Relaxed structures: MoSi2N4 on HfSeS

In the stack, the two sheets are strained by up to about 3% to share a cell.

The stack (Hf4Mo7N28S4Se4Si14), relaxed in r2SCAN+rVV10:
61
Lattice="7.5151 0 0 -3.7576 6.5083 0 0 0 27.2328" pbc="T T F"
Se 1.878 1.085 7.033
Se 5.637 1.085 7.034
Se 0 4.339 7.034
Se 3.757 4.339 7.034
Hf 0 0 8.609
Hf 3.758 0 8.609
Hf -1.879 3.255 8.608
Hf 1.878 3.253 8.608
S 0 2.168 9.959
S 3.755 2.169 9.953
S -1.877 5.424 9.957
S 1.879 5.425 9.958
N 6.215 0.48 13.247
N 1.385 1.409 13.246
N -0.765 3.271 13.249
N -0.226 6.059 13.246
N 4.069 2.34 13.261
N 1.92 4.196 13.25
N -2.913 5.127 13.252
Si 4.605 0.789 13.765
Si -0.226 1.72 13.76
Si 2.458 2.648 13.766
Si 5.141 3.58 13.767
Si 0.31 4.509 13.762
Si 2.992 5.438 13.763
Si -1.837 6.368 13.762
N 4.605 0.789 15.495
N -0.226 1.72 15.492
N 2.456 2.649 15.495
N 5.141 3.58 15.496
N 0.31 4.51 15.493
N 2.993 5.439 15.493
N -1.837 6.369 15.493
Mo 0.31 0.17 16.753
Mo 2.994 1.1 16.754
Mo 5.678 2.03 16.753
Mo 0.846 2.959 16.753
Mo 3.53 3.889 16.754
Mo -1.3 4.819 16.754
Mo 1.384 5.749 16.754
N 4.604 0.79 18.014
N -0.227 1.72 18.014
N 2.457 2.65 18.014
N 5.141 3.579 18.014
N 0.31 4.509 18.014
N 2.994 5.439 18.014
N -1.838 6.369 18.014
Si 4.604 0.789 19.744
Si -0.226 1.72 19.744
Si 2.458 2.65 19.744
Si 5.142 3.579 19.744
Si 0.31 4.509 19.745
Si 2.994 5.439 19.744
Si -1.838 6.369 19.744
N 6.215 0.48 20.259
N 1.384 1.41 20.259
N 4.068 2.339 20.259
N -0.763 3.269 20.259
N 1.92 4.199 20.259
N -2.911 5.128 20.26
N -0.227 6.058 20.259
